Relaxed point defects in GaHfSb (P4/nmm)

Each is one defect in a periodic cell, named by the atoms that it adds and removes. Nearby atoms may have rearranged, and its site needn't be the most stable one. Unless it was free, the lattice is the bulk crystal's, which may come from another functional.

One interstitial H atom (Ga12HHf12Sb12), relaxed in r2SCAN+rVV10 with the lattice free:
37
Lattice="7.6405 0 0 -11.4608 0 8.6194 0 -11.4826 -0.0001" pbc="T T T"
Ga 4.767 -0.931 0.197
Hf -2.873 -10.461 2.224
Hf 0.947 -10.496 2.186
Hf -2.873 -6.673 2.207
Hf 0.947 -6.673 2.214
Hf -2.873 -2.884 2.224
Hf 0.947 -2.85 2.186
Sb -0.957 -8.574 3.206
Sb 2.852 -8.574 3.206
Sb -0.957 -4.771 3.206
Sb 2.852 -4.771 3.206
Sb -0.965 -0.931 3.215
Sb 2.86 -0.931 3.215
Sb -6.693 -10.476 5.22
Sb -6.693 -2.869 5.22
Sb -2.873 -10.525 5.355
Sb -6.693 -6.673 5.403
Sb -2.873 -6.673 5.366
Sb -2.873 -2.82 5.355
Hf -4.782 -8.612 6.356
Hf -0.964 -8.612 6.356
Hf -4.782 -4.734 6.356
Hf -0.964 -4.734 6.356
Hf -4.824 -0.931 6.358
Hf -0.922 -0.931 6.358
H -6.693 -0.931 7.112
Ga -8.607 -10.497 8.602
Ga -4.78 -10.497 8.602
Ga -10.514 -8.578 8.59
Ga -6.693 -8.586 8.587
Ga -8.608 -6.673 8.583
Ga -4.779 -6.673 8.583
Ga -10.514 -4.767 8.59
Ga -6.693 -4.759 8.587
Ga -8.607 -2.848 8.602
Ga -4.78 -2.848 8.602
Ga -10.514 -0.931 8.573
